Relaxed structures from a DFT study of one triplet O2 molecule in amorphous SiOCN with 11% H (modelled as Si40O40N18C10H14)

They can include metastable forms, forms that only their symmetry keeps from distorting, and reference structures, such as a clean host or a free molecule. Many lattices were held, and may come from another functional. Learned potentials proposed many of the starting structures, and made any amorphous part.

A cell of the film with one added O2 (10 C, 14 H, 18 N, 42 O and 40 Si atoms, net moment 2 μB), relaxed in r2SCAN+rVV10:
124
Lattice="11.6475 0.0188 0.1176 0.0186 11.5256 -0.0268 0.1177 -0.0266 11.4698" pbc="T T T"
O 2.369 11.368 0.005
O 0.14 4.123 0.33
H 6.226 3.1 0.374
Si 7.427 5.044 0.42
N 4.081 5.79 0.382
Si 5.234 7.088 0.609
C 9.303 5.109 0.741
O 11.592 6.923 0.734
O 7.44 9.303 0.723
Si 8.045 7.809 0.76
O 0.074 0.777 0.879
Si 10.335 3.565 0.942
Si 8.099 10.792 0.942
N 6.843 6.573 1.016
H 3.688 8.885 1.002
N 6.586 3.68 1.141
Si 11.222 10.791 1.265
C 4.412 8.379 1.649
Si 3.405 5.131 1.837
O 1.791 5.268 1.812
N 9.625 10.486 1.824
H 5.125 9.15 1.95
Si 0.709 6.494 2.037
O 7.182 0.062 2.058
O 4.003 3.65 2.139
N 9.05 7.662 2.126
O 0.677 10.245 2.178
Si 9.382 5.995 2.393
Si 5.581 3.348 2.529
H 11.323 2.212 2.749
C 10.583 3.022 2.766
N 1.682 7.769 2.807
Si 9.506 9.119 2.902
Si 3.441 7.678 3.048
O 2.248 1.257 3.112
O 5.645 1.816 3.075
H 9.651 2.572 3.145
O 3.852 6.09 3.064
O 8.286 5.172 3.278
C 10.965 5.998 3.271
Si 6.385 0.393 3.437
Si 0.831 9.171 3.359
O 5.345 10.672 3.66
O 5.922 4.356 3.764
N 10.868 8.787 3.895
O 8.253 9.322 3.926
Si 11.086 4.342 4.053
O 2.706 1.501 4.222
Si 7.034 5.39 4.28
O 6.685 6.992 4.289
H 1.798 4.001 4.365
Si 10.665 7.245 4.641
N 3.886 8.34 4.559
O 1.574 9.957 4.556
H 8.475 0.346 4.712
N 0.934 4.291 4.815
Si 7.706 8.14 4.92
Si 4.937 9.692 4.91
C 7.434 0.56 4.994
H 7.412 1.609 5.328
O 10.059 4.474 5.348
N 9.107 7.125 5.43
O 0.175 6.912 5.602
O 7.511 4.998 5.802
O 2.629 6.126 5.838
Si 1.102 5.601 5.924
C 6.563 9.237 5.926
Si 3.349 7.555 6.043
Si 2.232 10.176 6.001
N 3.917 10.58 5.992
Si 9.045 5.467 6.151
Si 7.065 11.039 6.484
O 4.732 7.217 6.787
O 1.378 11.372 6.752
N 2.334 8.67 6.915
O 5.769 0.216 7.327
Si 5.943 8.175 7.29
H 3.614 2.02 7.398
O 0.663 5.224 7.433
Si 4.541 10.728 7.601
O 8.184 11.069 7.655
N 9.533 5.254 7.783
H 2.245 3.043 7.88
C 2.82 2.147 8.149
O 6.861 7.062 8.104
Si 1.798 0.571 8.216
N 5.303 9.335 8.347
H 8.919 5.731 8.447
Si 11.064 4.987 8.554
Si 2.307 9.12 8.576
C 3.087 10.852 8.741
O 9.514 1.437 8.879
O 0.752 9.238 8.978
O 4.676 5.762 9.082
Si 8.862 11.46 9.071
O 9.986 10.293 9.179
N 11.557 3.492 9.324
Si 6.189 6.336 9.421
C 0.432 0.588 9.551
H 7.295 4.297 9.601
O 3.188 8.229 9.634
Si 10.76 2.015 9.75
O 11.053 6.035 9.812
Si 4.748 8.782 9.848
Si 11.467 10.379 9.786
Si 3.501 2.334 9.887
O 2.21 4.961 10.08
N 7.166 5.135 10.171
O 4.426 3.587 10.254
Si 3.835 5.102 10.306
O 4.453 1.098 10.365
Si 3.715 11.194 10.427
Si 1.118 3.805 10.47
N 5.756 7.614 10.489
H 6.914 11.244 10.589
C 7.934 0.069 10.752
H 7.847 1.147 10.94
N 2.069 2.425 10.89
O 4.746 10.052 10.879
O 9.231 7.521 10.994
Si 1.305 0.916 11.162
O 10.11 2.363 11.268
Si 10.426 6.397 11.26
O 11.444 9.957 11.345

A cell of the film with one added O2 (10 C, 14 H, 18 N, 42 O and 40 Si atoms, net moment 2 μB), relaxed in r2SCAN+rVV10:
124
Lattice="11.6475 0.0188 0.1176 0.0186 11.5256 -0.0268 0.1177 -0.0266 11.4698" pbc="T T T"
O 2.372 11.377 0.017
O 0.14 4.133 0.336
H 6.225 3.106 0.384
Si 7.426 5.05 0.432
N 4.081 5.797 0.392
Si 5.234 7.094 0.62
C 9.302 5.117 0.75
O 11.59 6.932 0.742
O 7.439 9.31 0.733
Si 8.044 7.816 0.77
O 0.079 0.789 0.893
Si 10.335 3.575 0.949
N 6.843 6.579 1.028
H 3.686 8.889 1.012
Si 8.096 10.8 0.951
N 6.583 3.686 1.152
Si 11.22 10.805 1.281
C 4.411 8.385 1.659
Si 3.402 5.139 1.846
O 1.789 5.278 1.82
N 9.622 10.497 1.836
Si 0.708 6.504 2.044
H 5.122 9.158 1.959
O 7.174 0.071 2.063
O 3.997 3.657 2.149
N 9.05 7.671 2.135
O 0.675 10.263 2.197
Si 9.382 6.003 2.402
Si 5.575 3.354 2.538
H 11.327 2.225 2.753
C 10.585 3.033 2.771
N 1.681 7.779 2.815
Si 9.505 9.128 2.913
O 5.634 1.821 3.085
H 9.655 2.577 3.149
O 3.848 6.097 3.075
Si 3.439 7.685 3.059
O 8.287 5.179 3.287
C 10.965 6.006 3.28
Si 6.373 0.397 3.442
Si 0.83 9.18 3.371
O 5.341 10.669 3.664
O 5.921 4.362 3.772
N 10.867 8.795 3.906
O 8.252 9.329 3.936
Si 11.086 4.351 4.061
Si 7.033 5.396 4.288
O 6.685 6.998 4.298
H 1.797 4.014 4.364
N 3.885 8.344 4.571
O 1.576 9.958 4.572
H 8.452 0.308 4.695
Si 10.665 7.252 4.65
N 0.935 4.296 4.823
Si 7.706 8.146 4.93
Si 4.937 9.695 4.92
O 10.874 0.512 4.985
C 7.425 0.557 4.995
H 7.44 1.609 5.321
O 10.06 4.484 5.357
N 9.107 7.132 5.44
O 0.177 6.919 5.61
O 10.74 1.438 5.775
O 7.511 5.003 5.81
Si 1.101 5.607 5.933
O 2.63 6.13 5.851
C 6.563 9.242 5.937
Si 2.238 10.177 6.014
N 3.921 10.587 6.002
Si 3.352 7.558 6.055
Si 9.044 5.474 6.16
Si 7.065 11.046 6.492
O 4.736 7.22 6.796
O 1.388 11.372 6.769
N 2.339 8.673 6.931
O 5.773 0.221 7.343
Si 5.945 8.18 7.301
H 3.619 2.025 7.411
O 0.661 5.23 7.441
Si 4.545 10.733 7.614
O 8.193 11.079 7.656
N 9.531 5.259 7.792
H 2.249 3.048 7.892
O 6.863 7.067 8.116
Si 1.803 0.576 8.232
C 2.825 2.153 8.161
N 5.305 9.338 8.358
H 8.915 5.732 8.457
Si 11.062 4.993 8.562
Si 2.311 9.126 8.591
C 3.092 10.858 8.756
O 9.517 1.443 8.888
O 0.756 9.245 8.996
O 4.677 5.771 9.093
Si 8.865 11.466 9.077
O 9.99 10.3 9.187
N 11.558 3.498 9.331
Si 6.191 6.343 9.432
C 0.435 0.595 9.563
H 7.292 4.302 9.613
O 3.192 8.236 9.651
Si 10.762 2.022 9.759
O 11.051 6.041 9.82
Si 11.47 10.386 9.8
Si 3.504 2.342 9.899
Si 4.752 8.789 9.861
O 2.212 4.969 10.087
N 7.166 5.141 10.182
O 4.428 3.595 10.264
Si 3.836 5.11 10.316
O 4.456 1.107 10.38
Si 3.72 11.202 10.441
Si 1.12 3.813 10.477
N 5.759 7.62 10.502
H 6.915 11.246 10.593
C 7.934 0.073 10.757
H 7.845 1.152 10.943
N 2.07 2.434 10.9
O 4.751 10.06 10.892
O 9.229 7.529 11.003
Si 1.307 0.925 11.174
O 10.111 2.371 11.276
Si 10.424 6.404 11.268
O 11.442 9.971 11.36

A cell of the film with one added O2 (10 C, 14 H, 18 N, 42 O and 40 Si atoms, net moment 2 μB), relaxed in r2SCAN+rVV10:
124
Lattice="11.6475 0.0188 0.1176 0.0186 11.5256 -0.0268 0.1177 -0.0266 11.4698" pbc="T T T"
O 2.369 11.372 0.003
O 0.137 4.124 0.329
H 6.222 3.106 0.375
Si 7.423 5.048 0.426
N 4.079 5.789 0.383
Si 5.23 7.089 0.611
C 9.3 5.111 0.741
O 11.588 6.924 0.732
O 7.437 9.307 0.724
Si 8.041 7.812 0.761
O 0.075 0.78 0.88
Si 10.331 3.567 0.941
Si 8.095 10.797 0.942
N 6.839 6.577 1.021
H 3.682 8.886 1.002
N 6.58 3.684 1.145
Si 11.22 10.795 1.266
C 4.406 8.381 1.649
Si 3.401 5.131 1.837
O 1.787 5.269 1.811
N 9.622 10.49 1.824
H 5.12 9.152 1.949
Si 0.706 6.496 2.034
O 7.18 0.068 2.059
O 3.996 3.649 2.143
N 9.048 7.665 2.126
O 0.676 10.253 2.181
Si 9.38 5.998 2.392
Si 5.576 3.348 2.532
H 11.319 2.215 2.75
C 10.579 3.024 2.765
N 1.678 7.771 2.804
Si 9.503 9.123 2.901
Si 3.437 7.679 3.047
O 5.641 1.818 3.083
H 9.647 2.574 3.144
O 3.848 6.091 3.064
O 8.284 5.174 3.275
C 10.963 6 3.27
Si 6.382 0.394 3.439
Si 0.828 9.173 3.357
O 5.347 10.668 3.661
O 5.919 4.359 3.766
N 10.866 8.789 3.893
O 8.251 9.327 3.926
Si 11.082 4.344 4.052
Si 7.031 5.396 4.275
O 6.684 6.998 4.282
H 1.793 4.004 4.357
Si 10.663 7.248 4.639
N 3.883 8.339 4.559
O 1.571 9.953 4.557
H 8.472 0.337 4.714
N 0.93 4.29 4.814
Si 7.704 8.143 4.918
Si 4.932 9.691 4.91
C 7.432 0.557 4.997
H 7.418 1.607 5.328
O 10.056 4.477 5.348
N 9.106 7.13 5.428
O 0.173 6.912 5.6
O 7.511 5.008 5.796
O 2.626 6.123 5.838
Si 1.098 5.6 5.923
C 6.56 9.234 5.927
Si 3.347 7.551 6.042
Si 2.226 10.172 6.001
N 3.91 10.581 5.988
Si 9.043 5.474 6.149
Si 7.062 11.035 6.486
O 4.732 7.21 6.782
O 1.37 11.367 6.752
N 2.332 8.666 6.916
O 5.762 0.206 7.327
Si 5.939 8.17 7.289
H 3.594 2.011 7.39
O 5.875 3.221 7.434
O 0.658 5.224 7.431
Si 4.533 10.721 7.599
O 8.179 11.07 7.658
N 9.528 5.259 7.782
O 6.933 2.865 7.94
H 2.229 3.038 7.876
C 2.806 2.143 8.145
O 6.858 7.059 8.106
Si 1.789 0.566 8.217
N 5.293 9.327 8.344
H 8.916 5.741 8.444
Si 11.059 4.989 8.553
Si 2.3 9.116 8.577
C 3.079 10.849 8.739
O 9.514 1.435 8.878
O 0.744 9.236 8.977
O 4.674 5.765 9.085
Si 8.856 11.462 9.074
O 9.977 10.292 9.187
N 11.551 3.493 9.324
Si 6.188 6.337 9.425
C 0.426 0.586 9.553
H 7.33 4.314 9.604
O 3.181 8.228 9.639
Si 10.756 2.016 9.751
O 11.047 6.037 9.811
Si 4.742 8.78 9.849
Si 11.462 10.377 9.788
Si 3.495 2.335 9.88
O 2.206 4.963 10.079
N 7.169 5.143 10.179
O 4.419 3.587 10.251
Si 3.832 5.103 10.307
O 4.45 1.099 10.354
Si 3.712 11.195 10.422
Si 1.114 3.807 10.469
N 5.753 7.615 10.492
H 6.908 11.248 10.591
C 7.928 0.075 10.753
H 7.84 1.153 10.939
N 2.064 2.427 10.886
O 4.743 10.053 10.876
O 9.226 7.524 10.995
Si 1.302 0.917 11.16
O 10.106 2.364 11.268
Si 10.421 6.399 11.259
O 11.445 9.958 11.348

A cell of the film with one added O2 (10 C, 14 H, 18 N, 42 O and 40 Si atoms, net moment 2 μB), relaxed in r2SCAN+rVV10:
124
Lattice="11.6475 0.0188 0.1176 0.0186 11.5256 -0.0268 0.1177 -0.0266 11.4698" pbc="T T T"
O 2.368 11.364 0.02
O 0.147 4.129 0.337
H 6.241 3.1 0.361
Si 7.439 5.046 0.421
N 4.091 5.79 0.391
Si 5.244 7.087 0.616
C 9.313 5.115 0.744
O 11.602 6.927 0.738
O 7.448 9.306 0.725
Si 8.056 7.812 0.763
O 0.077 0.781 0.895
Si 10.342 3.571 0.948
N 6.856 6.574 1.019
H 3.704 8.886 1.016
Si 8.103 10.796 0.952
N 6.597 3.677 1.132
Si 11.224 10.796 1.28
C 4.425 8.376 1.662
Si 3.413 5.133 1.846
O 1.799 5.274 1.817
N 9.627 10.494 1.837
Si 0.72 6.501 2.042
H 5.14 9.144 1.964
O 7.184 0.062 2.068
O 4.011 3.651 2.142
N 9.06 7.67 2.13
O 0.682 10.255 2.192
Si 9.398 6.004 2.393
Si 5.593 3.35 2.519
H 11.328 2.219 2.757
C 10.589 3.029 2.772
N 1.691 7.776 2.814
Si 9.511 9.125 2.912
O 5.657 1.824 3.084
O 3.854 6.09 3.078
Si 3.449 7.679 3.059
H 9.657 2.58 3.151
O 8.309 5.181 3.283
C 10.977 6.006 3.276
Si 6.389 0.399 3.447
Si 0.837 9.176 3.37
O 5.949 4.376 3.733
O 5.349 10.677 3.672
N 10.874 8.792 3.904
O 8.259 9.328 3.935
Si 11.093 4.349 4.056
Si 7.052 5.401 4.274
O 6.695 7 4.289
H 1.804 4.001 4.37
Si 10.67 7.25 4.648
N 3.89 8.346 4.569
O 1.577 9.961 4.57
H 8.477 0.356 4.728
N 0.94 4.295 4.817
Si 7.711 8.147 4.929
Si 4.939 9.698 4.921
C 7.434 0.566 5.008
H 7.408 1.615 5.342
O 10.068 4.481 5.353
N 9.112 7.131 5.438
O 4 3.39 5.53
O 0.175 6.913 5.613
O 7.52 5.001 5.798
O 2.628 6.137 5.841
Si 1.104 5.603 5.928
C 6.565 9.241 5.936
Si 2.233 10.181 6.015
N 3.918 10.586 6.004
Si 3.35 7.563 6.052
Si 9.051 5.471 6.156
O 4.678 4.014 6.337
Si 7.066 11.043 6.497
O 4.732 7.22 6.796
O 1.38 11.375 6.77
N 2.335 8.674 6.927
O 5.77 0.219 7.342
Si 5.945 8.177 7.298
O 0.672 5.22 7.437
H 3.633 1.953 7.454
Si 4.542 10.728 7.615
O 8.186 11.072 7.667
N 9.54 5.253 7.789
H 2.287 3.029 7.877
O 6.864 7.062 8.108
Si 1.797 0.564 8.24
C 2.831 2.126 8.181
N 5.306 9.335 8.357
H 8.926 5.728 8.455
Si 11.072 4.985 8.559
Si 2.308 9.117 8.589
C 3.089 10.847 8.758
O 9.52 1.438 8.888
O 0.754 9.236 8.996
O 4.685 5.755 9.09
Si 8.866 11.462 9.082
O 9.987 10.293 9.192
N 11.565 3.49 9.332
Si 6.197 6.335 9.425
C 0.432 0.586 9.569
H 7.308 4.299 9.602
O 3.192 8.221 9.642
Si 10.765 2.016 9.76
O 11.063 6.036 9.815
Si 11.468 10.377 9.802
Si 3.507 2.327 9.915
Si 4.75 8.777 9.856
O 2.221 4.956 10.087
N 7.18 5.138 10.171
O 4.434 3.581 10.27
Si 3.846 5.098 10.317
O 4.457 1.091 10.394
Si 3.716 11.187 10.444
Si 1.126 3.804 10.479
N 5.762 7.611 10.495
H 6.917 11.254 10.601
C 7.939 0.076 10.763
N 2.072 2.425 10.912
O 4.745 10.043 10.893
H 7.856 1.154 10.951
O 9.242 7.525 10.998
Si 1.307 0.916 11.178
O 10.115 2.368 11.277
Si 10.438 6.4 11.262
O 11.444 9.958 11.362

A cell of the film with one added O2 (10 C, 14 H, 18 N, 42 O and 40 Si atoms, net moment 2 μB), relaxed in r2SCAN+rVV10:
124
Lattice="11.6475 0.0188 0.1176 0.0186 11.5256 -0.0268 0.1177 -0.0266 11.4698" pbc="T T T"
O 0.177 4.114 0.318
H 6.264 3.094 0.366
Si 7.464 5.038 0.416
N 4.121 5.778 0.372
Si 5.271 7.078 0.601
C 9.341 5.101 0.73
O 11.629 6.914 0.721
O 7.477 9.297 0.715
Si 8.082 7.803 0.751
O 0.115 0.771 0.869
Si 10.371 3.557 0.93
Si 8.136 10.787 0.932
N 6.88 6.567 1.012
H 3.724 8.876 0.991
N 6.622 3.673 1.136
Si 11.261 10.785 1.256
C 4.447 8.37 1.638
Si 3.442 5.12 1.827
O 1.828 5.259 1.8
N 9.664 10.481 1.813
H 5.161 9.141 1.938
O 7.221 0.059 2.049
Si 0.747 6.486 2.023
O 4.038 3.638 2.133
N 9.09 7.656 2.115
O 0.718 10.244 2.17
Si 9.422 5.988 2.381
Si 5.617 3.339 2.523
H 11.359 2.204 2.74
C 10.62 3.014 2.755
N 1.72 7.761 2.792
Si 9.545 9.113 2.89
Si 3.478 7.668 3.037
O 5.684 1.809 3.078
H 9.687 2.565 3.134
O 3.888 6.081 3.053
O 8.326 5.164 3.263
C 11.005 5.99 3.259
Si 0.87 9.163 3.346
Si 6.424 0.384 3.43
O 5.389 10.658 3.65
O 5.96 4.352 3.754
N 10.908 8.78 3.882
O 8.294 9.318 3.915
Si 11.123 4.335 4.041
H 1.834 3.993 4.346
Si 7.072 5.389 4.262
O 6.726 6.99 4.269
N 3.924 8.328 4.548
O 1.613 9.943 4.545
Si 10.706 7.239 4.627
H 8.514 0.325 4.705
N 0.971 4.279 4.803
Si 7.746 8.135 4.907
Si 4.974 9.681 4.899
C 7.474 0.546 4.988
H 7.461 1.596 5.319
O 10.097 4.468 5.336
N 9.148 7.122 5.417
O 0.215 6.902 5.589
O 7.552 5.003 5.784
O 2.668 6.112 5.827
Si 1.139 5.59 5.912
C 6.601 9.224 5.917
Si 3.389 7.541 6.031
Si 2.268 10.162 5.99
N 3.951 10.571 5.978
Si 9.085 5.466 6.137
Si 7.103 11.024 6.477
O 1.411 11.356 6.741
O 4.773 7.199 6.771
N 2.373 8.655 6.905
O 5.803 0.195 7.318
O 5.862 3.219 7.302
Si 5.98 8.159 7.279
H 3.634 1.997 7.379
O 0.699 5.214 7.42
Si 4.573 10.71 7.589
O 8.22 11.058 7.648
N 9.569 5.249 7.77
O 6.874 2.907 7.916
H 2.272 3.027 7.864
C 2.847 2.132 8.134
O 6.899 7.049 8.096
Si 1.829 0.555 8.206
N 5.334 9.316 8.334
H 8.956 5.731 8.433
Si 11.099 4.979 8.542
Si 2.341 9.106 8.566
C 3.12 10.838 8.729
O 9.551 1.427 8.868
O 0.785 9.226 8.966
O 4.715 5.756 9.075
Si 8.896 11.452 9.064
O 10.018 10.283 9.177
N 11.591 3.483 9.313
Si 6.229 6.327 9.415
C 0.466 0.576 9.541
H 7.359 4.3 9.597
O 3.221 8.217 9.628
Si 10.795 2.006 9.74
O 11.088 6.028 9.8
Si 4.782 8.769 9.838
Si 11.502 10.367 9.778
Si 3.535 2.324 9.87
O 2.248 4.953 10.068
O 4.461 3.576 10.237
N 7.207 5.132 10.169
O 4.49 1.088 10.344
Si 3.873 5.092 10.296
Si 3.752 11.184 10.412
Si 1.155 3.797 10.457
N 5.793 7.605 10.482
H 6.948 11.233 10.58
C 7.967 0.063 10.742
H 7.876 1.142 10.928
N 2.105 2.417 10.875
O 4.782 10.043 10.866
O 9.266 7.514 10.984
Si 1.342 0.908 11.149
Si 10.462 6.389 11.248
O 10.146 2.354 11.257
O 11.486 9.948 11.338
O 2.526 11.335 11.462

A cell of the film with one added O2 (10 C, 14 H, 18 N, 42 O and 40 Si atoms, net moment 2 μB), relaxed in r2SCAN+rVV10:
124
Lattice="11.8071 -0.0246 -0.1788 -0.0242 11.4162 0.0065 -0.1796 0.0069 11.4107" pbc="T T T"
O 10.581 7.382 -0.136
O 5.901 7.721 -0.053
Si 10.049 10.132 -0.095
Si 5.218 6.209 -0.03
C 0.741 0.799 0.055
C 2.253 3.485 0.055
Si 7.712 4.769 0.348
Si 9.02 7.559 0.297
C 3.33 6.582 0.359
Si 10.784 3.934 0.473
N 1.547 9.352 0.648
C 4.286 9.608 0.65
H 3.842 10.596 0.554
O 4.03 1.294 0.772
Si 1.285 2.337 1.11
N 6.115 5.1 1.062
Si 2.963 8.418 1.135
Si 2.648 5.113 1.331
H 5.145 9.659 1.33
C 9.193 4.326 1.385
N 10.852 10.022 1.422
Si 0.695 10.672 1.378
O 11.759 3.082 1.511
H 9.05 3.38 1.924
N 9.184 7.699 1.99
H 9.304 5.118 2.139
Si 3.875 1.663 2.338
O 2.317 2.218 2.403
Si 5.406 4.258 2.426
O 3.868 4.771 2.386
H 0.33 5.402 2.388
H 8.337 7.831 2.541
Si 10.467 8.737 2.51
O 5.153 2.63 2.569
C 1.372 5.533 2.671
O 2.712 8.092 2.708
O 1.28 11.098 2.845
O 0.026 7.941 2.913
Si 1.439 7.268 3.311
O 5.889 7.733 3.348
O 3.81 0.442 3.398
H 1.58 4.802 3.463
H 8.395 1.771 3.622
N 6.382 4.445 3.796
O 9.902 9.26 3.945
H 9.287 3.233 4.036
H 6.698 5.392 4.004
Si 2.352 0.053 4.08
O 5.424 8.485 4.197
C 8.61 2.471 4.444
H 1.672 2.308 4.585
O 10.365 0.27 4.895
O 1.57 7.557 4.915
O 2.563 10.078 4.904
Si 7.058 3.366 4.976
C 1.694 1.401 5.202
Si 10.438 10.1 5.207
H 0.636 1.145 5.341
Si 1.599 9.016 5.642
Si 9.552 1.467 5.677
O 6.024 2.319 5.691
H 8.853 7.585 5.735
O 0.131 9.68 5.708
O 7.525 4.421 6.088
H 0.738 6.336 6.168
N 8.085 7.104 6.196
O 9.491 9.757 6.477
O 10.682 2.253 6.561
O 9.967 5.07 6.626
O 8.495 0.722 6.674
Si 8.418 5.519 6.805
Si 2.335 1.943 6.885
N 0.761 5.687 6.946
N 6.816 9.775 6.946
O 3.896 1.571 7.028
O 2.38 3.568 7.061
O 5.59 7.353 7.138
O 2.068 8.713 7.135
Si 5.449 1.968 7.171
Si 7.045 8.069 7.169
Si 8.318 10.623 7.213
O 3.579 5.901 7.258
Si 2.216 5.089 7.584
Si 11.214 5.174 7.659
O 4.059 10.297 7.764
O 6.067 0.652 7.891
Si 11.51 2.141 7.962
N 1.216 1.332 8.112
O 5.816 3.21 8.142
Si 5.637 10.514 8.055
Si 4.599 6.702 8.257
O 7.993 5.381 8.359
Si 2.873 9.352 8.373
N -0.032 3.765 8.729
O 10.68 6.249 8.782
N 7.581 7.919 8.82
O 8.479 10.513 8.826
O 10.664 1.177 8.961
N 2.101 5.311 9.31
C 3.693 7.995 9.293
N 1.768 10.222 9.403
Si 7.314 6.371 9.453
Si 1.634 0.514 9.635
Si 5.843 3.907 9.595
C 5.524 5.724 9.577
Si 7.622 9.398 9.676
N 5.958 9.918 9.661
O 3.085 1.232 9.837
Si 0.997 4.263 10.125
Si 2.437 6.833 10.079
N 0.882 7.583 10.104
Si 11.311 6.573 10.242
O 11.051 9.803 10.194
Si 0.771 9.246 10.448
O 4.729 3.164 10.496
O 7.219 3.745 10.507
Si 4.866 8.899 10.543
Si 10.638 1.259 10.584
O 10.166 2.78 10.843
Si 3.467 2.329 10.962
N 8.001 6.265 11.018
O 9.478 0.278 11.127
N 8.475 9.157 11.126
N -0.173 5.084 11.172

A cell of the film with one added O2 (10 C, 14 H, 18 N, 42 O and 40 Si atoms, net moment 2 μB), relaxed in r2SCAN+rVV10:
124
Lattice="11.8071 -0.0246 -0.1788 -0.0242 11.4162 0.0065 -0.1796 0.0069 11.4107" pbc="T T T"
O 10.583 7.384 -0.142
O 5.904 7.722 -0.059
Si 10.052 10.135 -0.104
C 0.744 0.801 0.047
C 2.255 3.486 0.046
Si 5.22 6.21 -0.039
Si 7.716 4.772 0.34
Si 9.022 7.563 0.288
C 3.332 6.582 0.352
Si 10.787 3.936 0.466
N 1.55 9.354 0.641
C 4.289 9.608 0.645
H 3.848 10.597 0.552
O 4.034 1.295 0.762
Si 1.288 2.338 1.101
N 6.118 5.101 1.054
Si 2.965 8.419 1.129
Si 2.649 5.112 1.321
H 5.145 9.651 1.33
C 9.196 4.33 1.377
N 10.856 10.024 1.413
Si 0.698 10.675 1.369
O 11.763 3.083 1.503
H 9.053 3.385 1.919
N 9.182 7.707 1.982
H 9.307 5.123 2.129
Si 3.88 1.662 2.328
O 2.322 2.218 2.394
Si 5.409 4.254 2.415
O 3.87 4.762 2.372
H 0.335 5.397 2.389
H 8.336 7.863 2.526
Si 10.473 8.738 2.499
O 5.161 2.625 2.56
C 1.379 5.533 2.667
O 2.717 8.092 2.702
O 1.283 11.1 2.837
O 0.029 7.938 2.895
Si 1.443 7.269 3.303
O 3.814 0.442 3.389
H 1.592 4.803 3.458
H 8.41 1.792 3.605
O 6.606 9.682 3.598
N 6.38 4.448 3.787
O 7.015 10.817 3.801
O 9.913 9.259 3.936
H 9.294 3.253 4.043
H 6.691 5.395 3.999
Si 2.354 0.056 4.072
C 8.616 2.483 4.436
H 1.679 2.314 4.576
O 10.363 0.274 4.882
O 1.564 7.564 4.907
O 2.563 10.083 4.898
Si 7.06 3.37 4.969
C 1.698 1.406 5.192
Si 10.44 10.105 5.198
H 0.639 1.152 5.328
Si 1.598 9.021 5.636
Si 9.552 1.47 5.666
O 6.027 2.321 5.682
H 8.855 7.59 5.727
O 0.132 9.689 5.708
O 7.523 4.427 6.08
H 0.739 6.34 6.161
N 8.088 7.109 6.189
O 9.486 9.76 6.464
O 10.683 2.253 6.552
O 9.968 5.072 6.619
O 8.493 0.726 6.663
Si 8.42 5.523 6.797
Si 2.337 1.945 6.877
N 0.762 5.689 6.939
N 6.815 9.778 6.941
O 3.899 1.574 7.019
O 2.381 3.57 7.054
O 5.59 7.355 7.127
O 2.071 8.714 7.127
Si 5.451 1.971 7.163
Si 7.044 8.072 7.161
Si 8.316 10.627 7.203
O 3.58 5.903 7.252
Si 2.217 5.091 7.577
Si 11.215 5.176 7.652
O 4.059 10.301 7.758
O 6.068 0.655 7.883
Si 11.511 2.143 7.953
Si 5.637 10.517 8.049
N 1.217 1.333 8.102
O 5.818 3.213 8.134
Si 4.601 6.705 8.248
O 7.994 5.385 8.351
Si 2.874 9.354 8.365
N -0.031 3.767 8.72
O 10.682 6.251 8.775
N 7.58 7.922 8.812
O 8.481 10.517 8.816
O 10.666 1.179 8.954
N 2.102 5.313 9.302
C 3.695 7.997 9.286
Si 7.315 6.375 9.444
N 1.769 10.223 9.395
Si 1.636 0.516 9.625
Si 5.845 3.909 9.587
C 5.526 5.727 9.569
Si 7.624 9.402 9.667
N 5.96 9.922 9.655
O 3.087 1.234 9.827
Si 0.999 4.265 10.116
Si 2.439 6.834 10.071
N 0.884 7.585 10.097
Si 11.313 6.575 10.236
O 11.053 9.804 10.186
Si 0.774 9.248 10.441
O 4.73 3.167 10.488
O 7.221 3.748 10.499
Si 4.869 8.901 10.537
Si 10.641 1.261 10.576
O 10.169 2.783 10.835
Si 3.469 2.33 10.953
N 8.004 6.268 11.009
O 9.481 0.281 11.119
N 8.477 9.16 11.116
N -0.17 5.086 11.165
